Relaxed point defects in CaNaSiTe3 (C2/m)

Each is one defect in a periodic cell, named by the atoms that it adds and removes. Nearby atoms may have rearranged, and its site needn't be the most stable one. Unless it was free, the lattice is the bulk crystal's, which may come from another functional.

Ca in place of one Te atom (Ca9Na8Si8Te23, charge +3, atomic moments summing to 0.4 μB), loosely relaxed in r2SCAN:
48
Lattice="6.2416 -6.4851 -8.0713 6.2416 6.4851 -8.0713 8.8066 -6.4851 8.1219" pbc="T T T"
Si 12.391 0.031 -14.953
Na 11.117 -2.298 -12.135
Te 12.667 -4.333 -10.102
Te 8.735 -2.086 -10.061
Te 12.369 0.087 -10.082
Te 8.689 2.09 -10.037
Si 9.912 0.016 -9.329
Ca 10.142 -4.313 -8.335
Ca 13.724 -2.118 -8.052
Ca 17.517 -4.341 -8.007
Si 9.967 0.002 -6.988
Si 13.75 -6.417 -6.895
Te 11.272 -6.454 -6.169
Te 11.075 -2.142 -6.245
Te 7.562 -0.016 -6.199
Te 11.163 2.068 -6.185
Te 14.934 -4.337 -6.143
Te 7.462 4.483 -6.098
Te 18.857 -6.436 -5.963
Na 12.611 -8.803 -4.061
Na 12.562 -4.009 -4.08
Na 8.803 2.052 -4.101
Na 4.719 -4.073 -4.003
Na 16.228 -2.157 -4.039
Na 8.817 -1.925 -4.026
Ca 8.782 -6.595 -3.944
Te 13.644 -6.334 -2.107
Te 10.002 -4.39 -2.013
Te 6.336 -2.039 -1.983
Te 2.374 0.009 -1.992
Te 10.114 -8.557 -1.944
Te 13.832 -2.015 -1.851
Te 9.933 0.045 -1.918
Te 13.839 -10.842 -1.837
Si 11.316 -6.424 -1.192
Si 7.513 0.041 -1.174
Ca 14.938 -8.422 -0.156
Ca 3.766 -2.187 -0.088
Ca 14.996 -4.285 0.033
Ca 7.48 -4.241 0.031
Ca 11.256 -2.093 0.019
Si 11.247 -6.433 1.152
Te 12.477 -8.517 1.871
Te 8.859 -6.438 1.945
Te 12.434 -4.354 1.904
Te 8.706 -2.001 1.937
Na 9.99 -4.262 4.035
Si 8.81 -6.429 6.97

Ca in place of one Te atom (Ca9Na8Si8Te23, charge -1, atomic moments summing to 0.4 μB), loosely relaxed in r2SCAN:
48
Lattice="6.2416 -6.4851 -8.0713 6.2416 6.4851 -8.0713 8.8066 -6.4851 8.1219" pbc="T T T"
Si 12.538 -0.021 -14.98
Na 11.267 -2.275 -12.049
Te 12.55 -4.383 -10.022
Te 8.84 -2.119 -9.997
Te 12.448 -0.023 -10.013
Te 8.802 2.037 -10.014
Si 10.038 -0.024 -9.239
Ca 10.149 -4.396 -8.144
Ca 6.35 -2.162 -8.082
Ca 6.302 2.175 -8.086
Ca 17.535 -4.291 -7.97
Ca 13.847 -2.267 -7.979
Si 10.052 -0.028 -6.896
Si 12.08 -6.686 -6.657
Te 11.198 2.102 -6.157
Te 7.612 -4.478 -6.1
Te 15.236 -4.205 -6.146
Te 11.201 -2.156 -6.113
Te 7.635 -0.007 -6.126
Te 7.623 4.438 -6.112
Te 18.988 -6.47 -5.99
Ca 9.774 -6.502 -4.75
Na 12.947 -4.496 -4.369
Na 16.261 -2.229 -4.152
Na 12.793 -8.841 -4.069
Na 4.985 -4.226 -3.979
Na 8.892 -1.92 -3.89
Na 8.796 1.953 -3.894
Te 10.205 -8.481 -2.113
Te 10.209 -4.432 -2.113
Te 6.36 -2.1 -2.063
Te 2.409 -0.009 -2.06
Te 13.824 -6.491 -1.964
Te 13.893 -10.897 -1.808
Te 13.804 -2.066 -1.818
Te 9.572 0.055 -1.502
Si 11.437 -6.452 -1.194
Si 7.044 -0.029 -0.643
Ca 3.919 -2.169 -0.154
Ca 7.545 -4.229 -0.008
Ca 11.149 -2.072 0.13
Si 11.349 -6.454 1.152
Te 12.648 -8.47 1.911
Te 8.955 -6.415 1.882
Te 12.521 -4.343 1.89
Te 8.566 -2.013 1.854
Na 9.907 -4.05 3.844
Si 8.865 -6.518 6.941

Ca in place of one Te atom (Ca9Na8Si8Te23, charge -3, atomic moments summing to 0.5 μB), loosely relaxed in r2SCAN:
48
Lattice="6.2416 -6.4851 -8.0713 6.2416 6.4851 -8.0713 8.8066 -6.4851 8.1219" pbc="T T T"
Si 12.498 0.003 -15.04
Na 11.391 -2.484 -11.88
Te 8.841 -2.075 -10.001
Te 12.479 -0.001 -10.026
Te 8.84 2.079 -10.008
Te 12.693 -4.477 -9.871
Si 10.061 0.002 -9.245
Ca 17.539 -4.444 -8.189
Ca 10.182 -4.442 -8.142
Ca 13.774 -2.273 -8.068
Ca 6.335 -2.152 -8.096
Ca 6.338 2.153 -8.099
Si 13.35 -6.498 -7.603
Si 10.108 0.001 -6.893
Te 15.057 -4.476 -6.361
Si 11.402 -6.495 -6.315
Te 7.659 0.002 -6.166
Te 18.965 -6.489 -6.05
Te 7.49 -4.408 -6.135
Te 11.177 -2.168 -6.14
Te 11.171 2.175 -6.149
Te 7.49 4.414 -6.137
Ca 9.307 -6.483 -4.48
Na 12.705 -8.446 -4.421
Na 12.704 -4.541 -4.428
Na 16.201 -2.44 -4.262
Na 5.152 -4.006 -3.811
Na 8.807 -1.844 -3.784
Na 8.805 1.853 -3.782
Te 10.157 -8.53 -2.064
Te 10.157 -4.435 -2.067
Te 2.452 0.006 -2.132
Te 10.455 0.006 -2.129
Te 13.785 -6.488 -1.965
Te 14.013 -10.826 -1.908
Te 14.016 -2.145 -1.911
Te 6.456 -2.004 -1.8
Si 11.38 -6.483 -1.21
Ca 3.935 -2.041 -0.081
Ca 11.297 -2.037 -0.124
Ca 7.532 -4.214 0
Si 11.321 -6.482 1.132
Te 8.818 -2.015 1.711
Te 12.525 -8.588 1.835
Te 12.528 -4.376 1.829
Te 8.929 -6.482 1.897
Na 9.972 -4.045 3.82
Si 8.913 -6.485 6.868

Si in place of one Na atom (Ca8Na7Si9Te24, charge +1), relaxed in r2SCAN:
48
Lattice="6.2416 -6.4851 -8.0713 6.2416 6.4851 -8.0713 8.8066 -6.4851 8.1219" pbc="T T T"
Si 12.517 0.008 -14.892
Na 11.25 -2.423 -12.114
Te 12.349 0.104 -10.276
Te 8.879 2.08 -10.222
Te 12.552 -4.435 -9.985
Te 8.787 -2.112 -9.993
Si 9.981 -0.01 -9.321
Ca 13.816 -2.209 -8.092
Ca 10.011 -4.319 -8.031
Ca 17.517 -4.285 -7.97
Ca 6.23 -2.15 -7.996
Si 10.042 0.043 -6.977
Si 13.724 -6.503 -6.889
Te 11.261 -2.029 -6.218
Te 11.224 2.123 -6.225
Te 7.468 4.38 -6.161
Te 11.334 -6.513 -6.083
Te 14.935 -4.421 -6.12
Te 7.665 0.049 -6.142
Te 7.403 -4.397 -5.952
Te 18.956 -6.377 -5.808
Na 12.524 -8.73 -4.012
Si 4.979 -4.503 -4.01
Na 12.523 -4.271 -4.013
Na 8.876 -2.17 -4.014
Na 16.163 -2.163 -4.013
Na 8.808 2.231 -4.01
Te 6.335 -2.084 -2.019
Te 10.113 -8.571 -1.896
Te 13.719 -6.51 -1.937
Te 10.126 -4.418 -1.891
Te 2.346 0.042 -1.944
Te 9.956 0.004 -1.893
Te 13.824 -10.854 -1.801
Te 13.793 -2.027 -1.802
Si 7.537 -0.026 -1.157
Si 11.332 -6.501 -1.121
Ca 3.78 -2.142 -0.08
Ca 7.542 -4.285 -0.044
Ca 15.034 -4.313 0.015
Ca 11.241 -2.204 0.084
Si 11.28 -6.517 1.218
Te 8.858 -6.484 1.946
Te 12.503 -4.435 1.972
Te 8.7 -2.09 1.956
Te 12.486 -8.574 2.076
Na 10 -4.265 4.063
Si 8.778 -6.442 7.028

Si in place of one Na atom (Ca8Na7Si9Te24, charge +3), relaxed in r2SCAN:
48
Lattice="6.2416 -6.4851 -8.0713 6.2416 6.4851 -8.0713 8.8066 -6.4851 8.1219" pbc="T T T"
Si 12.551 -0.082 -14.851
Na 11.251 -2.741 -12.103
Si 11.254 1.228 -12.111
Te 9.348 2.125 -10.674
Te 12.357 -0.168 -10.275
Te 12.784 -4.354 -10.018
Te 8.635 -2.088 -10.012
Si 9.946 -0.079 -9.366
Ca 10.216 -4.268 -8.292
Ca 17.539 -4.253 -7.887
Ca 13.962 -2.299 -7.925
Si 10.004 0.116 -7.023
Si 13.758 -6.477 -6.896
Te 11.191 -2.006 -6.341
Te 11.227 2.173 -6.325
Te 11.339 -6.404 -6.152
Te 7.661 0.078 -6.111
Te 7.617 4.394 -6.13
Te 15.035 -4.5 -5.976
Te 18.948 -6.664 -5.808
Te 6.919 -4.359 -5.481
Na 12.526 -8.62 -4.013
Na 12.519 -4.257 -4.013
Na 9.008 -2.023 -3.991
Na 16.052 -2.031 -4.029
Na 8.986 2.249 -4.012
Te 6.413 -1.975 -2.072
Te 10.01 -4.5 -2.044
Te 2.347 0.085 -1.96
Te 10.152 -8.589 -1.861
Te 13.706 -6.402 -1.869
Te 10.076 0.082 -1.882
Te 13.824 -10.808 -1.695
Te 13.861 -2.017 -1.684
Si 7.657 0.002 -1.157
Si 11.29 -6.472 -1.12
Ca 7.517 -4.257 -0.122
Ca 11.09 -2.303 -0.099
Ca 3.889 -2.027 -0.144
Ca 14.925 -8.514 0.189
Ca 14.834 -4.274 0.278
Si 11.162 -6.483 1.214
Te 8.743 -6.41 1.935
Te 8.667 -2.103 1.917
Te 12.268 -4.349 2.005
Te 12.411 -8.457 2.133
Na 9.825 -4.236 4.068
Si 8.808 -6.38 7.072

Si in place of one Na atom (Ca8Na7Si9Te24, charge -1), relaxed in r2SCAN:
48
Lattice="6.2416 -6.4851 -8.0713 6.2416 6.4851 -8.0713 8.8066 -6.4851 8.1219" pbc="T T T"
Si 12.545 -0.019 -14.924
Na 11.224 -2.461 -12.112
Te 9.008 1.988 -10.267
Te 12.464 -0.242 -10.01
Te 12.57 -4.388 -9.919
Te 8.686 -2.107 -9.92
Si 10.074 -0.108 -9.273
Ca 9.985 -4.305 -8.042
Ca 13.817 -2.192 -7.947
Ca 17.567 -4.218 -7.818
Ca 6.101 -2.115 -7.847
Si 13.73 -6.525 -6.885
Si 10.018 0.028 -6.941
Te 11.226 2.117 -6.23
Te 7.519 4.345 -6.247
Te 11.329 -6.535 -6.105
Te 11.179 -2.059 -6.118
Te 7.627 0.119 -6.117
Te 14.954 -4.476 -6.039
Te 7.486 -4.449 -6.047
Te 18.968 -6.538 -5.893
Si 4.783 -4.467 -4.203
Na 16.176 -2.044 -4.077
Na 12.524 -8.715 -3.962
Na 12.503 -4.287 -4.025
Na 8.777 -2.077 -4.049
Na 8.818 2.381 -3.968
Te 10.01 -4.285 -2.134
Te 6.352 -2.061 -2.01
Te 2.363 0.048 -1.973
Te 13.672 -6.47 -1.947
Te 13.82 -2.003 -1.898
Te 9.947 0.14 -1.888
Te 10.125 -8.538 -1.822
Te 13.823 -10.823 -1.75
Si 11.229 -6.309 -1.149
Si 7.53 -0.003 -1.147
Ca 7.527 -4.379 -0.132
Ca 15.015 -4.297 -0.051
Ca 3.804 -2.17 -0.137
Ca 11.203 -2.174 -0.065
Si 11.387 -6.547 1.144
Te 12.495 -4.279 1.842
Te 8.891 -6.395 1.914
Te 8.68 -2.147 1.888
Te 12.656 -8.952 2.546
Na 10.078 -4.269 3.99
Si 8.793 -6.436 7.003

Si in place of one Na atom (Ca8Na7Si9Te24, charge -3), relaxed in r2SCAN:
48
Lattice="6.2416 -6.4851 -8.0713 6.2416 6.4851 -8.0713 8.8066 -6.4851 8.1219" pbc="T T T"
Si 11.032 1.099 -13.296
Na 11.081 -2.051 -12.283
Te 12.723 -4.321 -10.077
Te 8.767 -2.042 -9.983
Te 12.387 -0.069 -10
Te 8.75 2.113 -9.967
Si 9.988 0.045 -9.254
Ca 10.214 -4.248 -8.263
Ca 13.798 -2.065 -8.022
Ca 6.239 2.231 -8.01
Ca 17.567 -4.536 -7.865
Ca 6.284 -2.229 -7.943
Si 13.721 -6.463 -6.918
Si 9.981 0.029 -6.913
Si 6.352 -6.135 -6.771
Te 7.988 -4.295 -6.272
Te 11.187 2.135 -6.197
Te 11.329 -6.44 -6.144
Te 14.784 -4.31 -6.107
Te 11.232 -2.024 -6.143
Te 7.604 0.071 -6.055
Te 7.423 4.554 -6.14
Te 17.763 -6.781 -5.74
Na 16.567 -2.139 -4.158
Na 8.833 2.423 -4.07
Na 8.65 -2.249 -4.04
Na 12.492 -8.612 -3.93
Na 12.527 -4.247 -3.908
Te 6.242 -1.998 -2.007
Te 9.923 -0.04 -2.003
Te 2.426 0.062 -2.035
Te 13.853 -10.835 -1.857
Te 10.093 -4.483 -1.905
Te 13.683 -6.483 -1.792
Te 13.901 -1.982 -1.793
Te 10.181 -8.64 -1.723
Si 7.531 0.003 -1.189
Si 11.302 -6.504 -0.858
Ca 7.436 -4.324 -0.15
Ca 11.234 -2.232 0.006
Ca 3.698 -2.11 -0.033
Si 11.337 -6.663 1.496
Te 12.503 -4.367 1.947
Te 8.481 -2.19 1.861
Te 8.77 -6.333 1.965
Te 12.883 -9.401 2.25
Na 10.052 -4.175 4.003
Si 8.873 -6.367 7.067

Si in place of one Na atom (Ca8Na7Si9Te24, charge +2, atomic moments summing to 0.5 μB), relaxed in r2SCAN:
48
Lattice="6.2416 -6.4851 -8.0713 6.2416 6.4851 -8.0713 8.8066 -6.4851 8.1219" pbc="T T T"
Si 12.521 -0.038 -14.868
Na 11.254 -2.564 -12.105
Te 9.052 2.096 -10.42
Te 12.35 0.026 -10.311
Te 12.642 -4.404 -9.997
Te 8.728 -2.109 -9.997
Si 9.966 -0.037 -9.348
Ca 10.107 -4.294 -8.125
Ca 13.887 -2.257 -8.024
Ca 6.189 -2.104 -7.96
Ca 17.526 -4.267 -7.92
Si 10.034 0.077 -7.005
Si 13.731 -6.501 -6.894
Te 11.244 -2.01 -6.269
Te 11.231 2.148 -6.276
Te 11.33 -6.483 -6.107
Te 14.971 -4.464 -6.056
Te 7.671 0.07 -6.138
Te 7.524 4.378 -6.148
Te 18.947 -6.464 -5.772
Te 7.204 -4.39 -5.736
Na 12.523 -8.716 -4.012
Si 5.006 -4.807 -4.036
Na 12.52 -4.285 -4.014
Na 8.968 -2.076 -4.002
Na 16.089 -2.08 -4.018
Na 8.895 2.24 -4.003
Te 6.36 -2.039 -2.059
Te 10.083 -4.463 -1.961
Te 10.137 -8.589 -1.878
Te 13.722 -6.478 -1.917
Te 10.005 0.04 -1.874
Te 2.342 0.076 -1.937
Te 13.812 -2.016 -1.753
Te 13.818 -10.833 -1.747
Si 7.581 -0.023 -1.16
Si 11.324 -6.498 -1.121
Ca 7.532 -4.267 -0.091
Ca 3.817 -2.101 -0.118
Ca 11.167 -2.257 0.006
Ca 14.944 -4.296 0.113
Si 11.235 -6.506 1.217
Te 8.811 -6.45 1.93
Te 8.68 -2.104 1.938
Te 12.413 -4.4 1.982
Te 12.459 -8.521 2.112
Na 9.923 -4.247 4.061
Si 8.783 -6.413 7.052

Si in place of one Na atom (Ca8Na7Si9Te24, charge -2, atomic moments summing to 0.4 μB), loosely relaxed in r2SCAN:
48
Lattice="6.2416 -6.4851 -8.0713 6.2416 6.4851 -8.0713 8.8066 -6.4851 8.1219" pbc="T T T"
Si 11.033 1.323 -13.446
Na 11.146 -2.028 -12.267
Te 12.695 -4.388 -10.134
Te 12.361 0.007 -10.099
Te 8.757 -2.058 -9.982
Te 8.733 2.111 -9.951
Si 9.975 0.038 -9.285
Ca 10.206 -4.28 -8.273
Ca 13.772 -2.106 -8.167
Ca 6.266 2.201 -7.974
Ca 6.279 -2.244 -7.89
Ca 17.561 -4.447 -7.803
Si 13.71 -6.477 -6.923
Si 10.017 0.011 -6.944
Si 6.423 -6.216 -6.653
Te 8.006 -4.301 -6.234
Te 14.771 -4.304 -6.163
Te 11.291 -2.032 -6.204
Te 11.243 2.095 -6.199
Te 11.328 -6.457 -6.134
Te 7.651 0.035 -6.053
Te 7.494 4.464 -6.087
Te 17.845 -6.726 -5.663
Na 8.874 2.302 -4.072
Na 12.522 -8.661 -3.965
Na 12.505 -4.236 -3.964
Na 8.722 -2.244 -4.027
Na 16.278 -2.282 -3.948
Te 6.282 -2.052 -2.012
Te 2.375 0.018 -1.985
Te 10.122 -4.454 -1.889
Te 9.954 -0.032 -1.924
Te 13.839 -10.865 -1.757
Te 10.192 -8.65 -1.812
Te 13.739 -6.488 -1.846
Te 13.871 -2.003 -1.699
Si 7.532 -0.03 -1.191
Si 11.341 -6.521 -1.066
Ca 7.47 -4.342 -0.121
Ca 3.738 -2.144 -0.025
Ca 11.243 -2.213 0.095
Si 11.296 -6.551 1.266
Te 8.518 -2.176 1.887
Te 8.856 -6.478 1.963
Te 12.486 -4.443 2.013
Te 12.492 -8.641 2.119
Na 9.994 -4.249 4.085
Si 8.86 -6.401 7.179

Si in place of one Ca atom (Ca7Na8Si9Te24, charge +2), relaxed in r2SCAN:
48
Lattice="6.2416 -6.4851 -8.0713 6.2416 6.4851 -8.0713 8.8066 -6.4851 8.1219" pbc="T T T"
Si 12.419 0.1 -14.974
Na 11.31 -2.271 -12.167
Te 12.552 -4.446 -9.993
Te 12.232 -0.124 -10.018
Te 8.739 2.104 -9.992
Te 8.456 -2.094 -9.78
Si 9.844 -0.014 -9.209
Ca 10.029 -4.355 -8.055
Ca 17.484 -4.348 -8.022
Ca 13.753 -2.222 -8.036
Si 13.742 -6.521 -6.863
Si 9.883 -0.069 -6.887
Te 7.283 -4.112 -6.349
Te 7.4 -0.228 -6.279
Te 14.958 -4.44 -6.081
Te 11.166 -2.093 -6.138
Te 11.046 2.034 -6.131
Te 7.521 4.609 -6.117
Te 11.353 -6.516 -6.044
Te 18.863 -6.457 -6.001
Na 12.492 -4.19 -4.069
Na 12.461 -8.777 -4.028
Na 4.968 -4.24 -3.963
Na 8.797 -2.287 -3.969
Na 16.172 -2.274 -3.895
Na 8.758 2.283 -3.948
Te 2.403 0.027 -2
Te 9.911 -0.022 -1.958
Te 10.095 -8.572 -1.867
Te 10.231 -4.449 -1.867
Te 6.358 -2.153 -1.888
Te 13.734 -1.874 -1.886
Te 13.992 -10.598 -1.665
Te 13.876 -6.71 -1.736
Si 11.392 -6.556 -1.117
Si 7.523 -0.04 -1.135
Ca 7.516 -4.429 0.034
Ca 3.781 -2.152 -0.023
Si 15.034 -8.638 0.053
Ca 15.037 -4.171 0.056
Ca 11.238 -2.148 0.1
Si 11.426 -6.502 1.206
Te 12.811 -8.578 1.777
Te 9.039 -6.617 2.018
Te 12.532 -4.381 1.989
Te 8.659 -2.151 1.96
Na 10.056 -4.253 4.025
Si 8.846 -6.387 6.969

Si in place of one Ca atom (Ca7Na8Si9Te24, charge -2), relaxed in r2SCAN:
48
Lattice="6.2416 -6.4851 -8.0713 6.2416 6.4851 -8.0713 8.8066 -6.4851 8.1219" pbc="T T T"
Si 12.448 0.017 -15.486
Na 11.209 -2.13 -12.161
Te 12.607 -4.362 -9.962
Te 12.385 -0.006 -9.975
Te 8.739 -2.065 -9.901
Te 8.844 2.091 -9.944
Si 9.983 -0.018 -9.157
Ca 10.001 -4.333 -8.075
Ca 17.524 -4.307 -8.062
Ca 13.767 -2.17 -8.004
Ca 6.233 2.103 -8.04
Si 13.776 -6.477 -6.869
Si 9.99 0.003 -6.815
Te 7.259 -4.291 -6.441
Te 7.408 4.525 -6.28
Te 18.928 -6.5 -6.244
Te 14.995 -4.402 -6.099
Te 11.215 -2.094 -6.102
Te 11.267 2.063 -6.064
Te 11.397 -6.472 -6.01
Te 7.643 0.025 -5.97
Na 4.977 -4.348 -4.11
Na 8.748 -2.283 -4.061
Na 8.752 2.313 -4.056
Na 12.565 -8.725 -3.929
Na 12.555 -4.255 -3.939
Na 16.23 -2.108 -3.781
Te 9.926 0.001 -1.967
Te 10.025 -8.536 -1.878
Te 13.689 -6.516 -1.931
Te 9.991 -4.452 -1.901
Te 6.389 -2.135 -1.872
Te 2.803 -0.051 -1.92
Te 13.677 -2.361 -1.817
Te 13.835 -10.491 -1.678
Si 11.31 -6.48 -1.158
Si 7.538 0.003 -1.148
Ca 11.261 -2.199 0.004
Si 14.868 -8.748 0.063
Ca 7.545 -4.335 0.088
Ca 3.812 -2.15 0.059
Si 11.315 -6.5 1.182
Te 12.556 -8.577 1.906
Te 8.931 -6.529 2.032
Te 12.452 -4.412 2.004
Te 8.746 -2.068 1.983
Na 10.089 -4.457 4.293
Si 8.82 -6.496 6.34

Si in place of one Ca atom (Ca7Na8Si9Te24, charge -4), loosely relaxed in r2SCAN:
48
Lattice="6.2416 -6.4851 -8.0713 6.2416 6.4851 -8.0713 8.8066 -6.4851 8.1219" pbc="T T T"
Si 12.439 0.005 -14.429
Na 11.217 -2.088 -12.382
Te 8.925 -2.102 -10.149
Te 12.412 0.059 -10.144
Te 8.818 2.078 -10.084
Te 12.632 -4.364 -10.039
Si 10.016 -0.016 -9.309
Ca 10.086 -4.277 -8.188
Ca 13.755 -2.055 -8.082
Ca 6.258 2.095 -8.081
Ca 17.579 -4.313 -7.996
Si 6.333 -2.443 -8.023
Si 9.995 -0.005 -6.951
Si 13.787 -6.446 -6.892
Te 7.67 -4.134 -6.373
Te 11.234 -2.087 -6.19
Te 11.167 2.128 -6.19
Te 7.629 4.209 -6.235
Te 18.379 -6.558 -6.141
Te 11.367 -6.457 -6.143
Te 14.902 -4.296 -6.119
Te 7.63 -0.067 -6.136
Na 4.914 -4.493 -4.358
Na 8.755 -2.277 -4.1
Na 16.186 -1.844 -4.145
Na 8.731 2.224 -4.128
Na 12.488 -8.676 -3.919
Na 12.519 -4.327 -3.883
Te 6.325 -2.014 -1.98
Te 9.945 0.01 -2.029
Te 2.339 -0.006 -1.854
Te 10.11 -8.561 -1.78
Te 13.605 -6.532 -1.824
Te 10.074 -4.502 -1.81
Te 13.89 -2.009 -1.795
Te 14.012 -10.84 -1.674
Si 7.572 0.034 -1.174
Si 11.302 -6.526 -0.73
Ca 7.449 -4.298 -0.051
Ca 3.763 -2.172 -0.056
Ca 11.247 -2.203 0.01
Te 13.002 -8.728 1.733
Si 11.284 -6.611 1.711
Te 8.408 -6.356 1.94
Te 12.57 -4.29 1.915
Te 8.612 -2.122 1.936
Na 10.071 -4.455 3.955
Si 8.815 -6.498 7.397

Si in place of one Ca atom (Ca7Na8Si9Te24, charge +1, atomic moments summing to 0.6 μB), relaxed in r2SCAN:
48
Lattice="6.2416 -6.4851 -8.0713 6.2416 6.4851 -8.0713 8.8066 -6.4851 8.1219" pbc="T T T"
Si 12.433 0.069 -14.969
Na 11.261 -2.263 -12.137
Te 12.548 -4.427 -9.98
Te 12.291 -0.082 -10.03
Te 8.761 2.093 -9.979
Te 8.551 -2.08 -9.839
Si 9.9 -0.022 -9.209
Ca 9.998 -4.324 -8.053
Ca 17.51 -4.324 -8.023
Ca 13.754 -2.198 -8.038
Si 13.743 -6.504 -6.866
Si 9.914 -0.048 -6.881
Te 7.298 -4.184 -6.291
Te 7.474 -0.167 -6.194
Te 11.352 -6.496 -6.053
Te 14.959 -4.426 -6.095
Te 11.187 -2.087 -6.129
Te 11.115 2.042 -6.124
Te 7.485 4.537 -6.121
Te 18.863 -6.467 -6.017
Na 12.477 -8.761 -4.018
Na 4.962 -4.237 -3.981
Na 12.512 -4.233 -4.02
Na 8.781 -2.273 -3.99
Na 8.75 2.244 -3.985
Na 16.229 -2.269 -3.938
Te 2.4 0.013 -1.981
Te 9.914 -0.009 -1.951
Te 10.082 -8.572 -1.874
Te 10.156 -4.439 -1.88
Te 6.344 -2.121 -1.886
Te 13.779 -1.949 -1.877
Te 13.795 -6.651 -1.811
Te 13.965 -10.669 -1.714
Si 11.355 -6.531 -1.124
Si 7.523 -0.019 -1.136
Ca 7.514 -4.397 0.033
Ca 3.772 -2.159 0
Si 15.037 -8.673 0.055
Ca 15.038 -4.26 0.061
Ca 11.251 -2.155 0.073
Si 11.371 -6.509 1.204
Te 12.721 -8.567 1.83
Te 8.979 -6.571 2.023
Te 12.504 -4.39 1.975
Te 8.677 -2.124 1.955
Na 10.057 -4.248 4.049
Si 8.83 -6.416 6.97

Si in place of one Ca atom (Ca7Na8Si9Te24, charge -1, atomic moments summing to 0.5 μB), relaxed in r2SCAN:
48
Lattice="6.2416 -6.4851 -8.0713 6.2416 6.4851 -8.0713 8.8066 -6.4851 8.1219" pbc="T T T"
Si 12.45 0.022 -15.222
Na 11.201 -2.184 -12.118
Te 12.58 -4.382 -9.971
Te 12.372 -0.013 -9.997
Te 8.708 -2.065 -9.894
Te 8.824 2.09 -9.95
Si 9.977 -0.017 -9.169
Ca 9.991 -4.322 -8.073
Ca 17.544 -4.307 -8.082
Ca 6.239 2.113 -8.061
Ca 13.768 -2.167 -8.025
Si 13.777 -6.479 -6.879
Si 9.982 -0.012 -6.832
Te 7.283 -4.266 -6.358
Te 7.422 4.495 -6.195
Te 18.899 -6.486 -6.148
Te 14.999 -4.401 -6.124
Te 11.217 -2.1 -6.113
Te 11.236 2.062 -6.088
Te 11.388 -6.47 -6.041
Te 7.613 -0.021 -6.027
Na 4.976 -4.287 -4.051
Na 12.548 -8.736 -3.977
Na 12.563 -4.257 -3.963
Na 8.752 -2.276 -4.046
Na 8.743 2.249 -4.047
Na 16.262 -2.205 -3.896
Te 2.595 -0.033 -1.96
Te 9.927 0 -1.982
Te 10.044 -8.553 -1.901
Te 13.69 -6.539 -1.937
Te 10.029 -4.439 -1.91
Te 13.761 -2.227 -1.865
Te 6.351 -2.105 -1.88
Te 13.93 -10.594 -1.731
Si 11.305 -6.491 -1.167
Si 7.539 0.005 -1.152
Si 14.943 -8.734 0.047
Ca 3.785 -2.152 0.048
Ca 11.28 -2.182 -0.009
Ca 7.535 -4.335 0.062
Si 11.319 -6.503 1.171
Te 12.585 -8.575 1.871
Te 8.937 -6.521 2.035
Te 12.477 -4.405 1.961
Te 8.75 -2.072 1.955
Na 10.099 -4.331 4.171
Si 8.831 -6.481 6.671

Si in place of one Te atom (Ca8Na8Si9Te23, charge +2), loosely relaxed in r2SCAN:
48
Lattice="6.2416 -6.4851 -8.0713 6.2416 6.4851 -8.0713 8.8066 -6.4851 8.1219" pbc="T T T"
Si 12.291 -0.276 -15.137
Na 11.324 -2.227 -12.054
Te 12.613 -4.391 -10.017
Te 8.847 -1.992 -9.99
Te 12.425 0.089 -10.039
Te 8.742 2.119 -9.943
Si 10.047 0.082 -9.207
Ca 10.221 -4.094 -8.063
Ca 13.821 -2.094 -8.08
Ca 6.36 -1.846 -8.037
Ca 6.248 2.213 -7.988
Si 7.156 -4.823 -7.875
Ca 17.476 -4.303 -7.875
Si 13.725 -6.482 -6.901
Si 10.04 0.083 -6.864
Te 11.297 -6.483 -6.155
Te 14.861 -4.382 -6.124
Te 11.286 -1.968 -6.086
Te 11.256 2.138 -6.078
Te 7.522 4.468 -6.082
Te 7.671 0.075 -5.989
Te 18.854 -6.505 -5.944
Na 12.311 -4.412 -4.141
Na 16.26 -2.473 -4.142
Na 12.493 -8.588 -4.013
Na 4.846 -4.212 -3.918
Na 8.922 -2.078 -3.93
Na 8.868 2.293 -3.942
Te 13.672 -2.441 -2.19
Te 13.712 -6.448 -1.941
Te 10.048 -4.455 -1.862
Te 6.388 -2.088 -1.935
Te 9.988 0.049 -1.885
Te 10.18 -8.589 -1.837
Te 2.189 0.124 -1.653
Te 13.964 -10.989 -1.57
Si 14.723 -0.488 -1.219
Si 7.559 0.007 -1.162
Si 11.333 -6.48 -1.083
Ca 3.83 -2.194 0.016
Ca 7.554 -4.312 0.088
Ca 11.24 -2.196 0.062
Si 11.351 -6.472 1.258
Te 12.607 -8.555 2.014
Te 12.514 -4.37 2.022
Te 8.705 -2.035 1.999
Te 8.968 -6.508 2.091
Na 10.076 -4.161 4.068

Si in place of one Te atom (Ca8Na8Si9Te23, charge +4), loosely relaxed in r2SCAN:
48
Lattice="6.2416 -6.4851 -8.0713 6.2416 6.4851 -8.0713 8.8066 -6.4851 8.1219" pbc="T T T"
Si 12.298 -0.273 -15.163
Na 11.281 -2.251 -12.026
Te 12.653 -4.397 -10.051
Te 12.33 0.026 -10.037
Te 8.68 2 -9.898
Te 8.74 -2.154 -9.821
Si 9.998 0.002 -9.111
Si 7.095 -4.919 -8.325
Ca 13.874 -2.075 -8.128
Ca 10.373 -4.148 -8.001
Ca 17.411 -4.273 -7.899
Ca 6.388 2.165 -7.688
Si 13.735 -6.467 -6.914
Si 10.032 0.025 -6.778
Te 11.304 -6.522 -6.169
Te 14.824 -4.354 -6.132
Te 11.379 -1.966 -6.053
Te 11.167 2.151 -6.057
Te 7.631 4.7 -6.056
Te 18.92 -6.434 -6.02
Te 7.67 -0.091 -5.886
Na 12.537 -8.507 -4.054
Na 12.235 -4.327 -4.125
Na 16.24 -2.545 -4.14
Na 9.001 -2.162 -3.889
Na 8.901 2.217 -3.893
Na 4.867 -4.148 -3.833
Te 6.414 -2.102 -1.951
Te 2.267 0.133 -1.957
Te 10.274 -8.555 -1.874
Te 13.693 -6.176 -1.893
Te 10.018 0.028 -1.868
Te 13.872 -10.957 -1.824
Te 9.95 -4.46 -1.841
Te 13.84 -2.585 -1.84
Si 14.821 -0.343 -1.461
Si 7.577 -0.006 -1.176
Si 11.303 -6.41 -1.047
Ca 3.876 -2.216 -0.07
Ca 14.983 -8.246 0.076
Ca 7.491 -4.329 0.139
Ca 11.183 -2.247 0.073
Si 11.322 -6.444 1.297
Te 12.56 -8.559 2.018
Te 8.708 -2.01 1.997
Te 8.945 -6.521 2.114
Te 12.512 -4.357 2.083
Na 10.019 -4.071 3.941
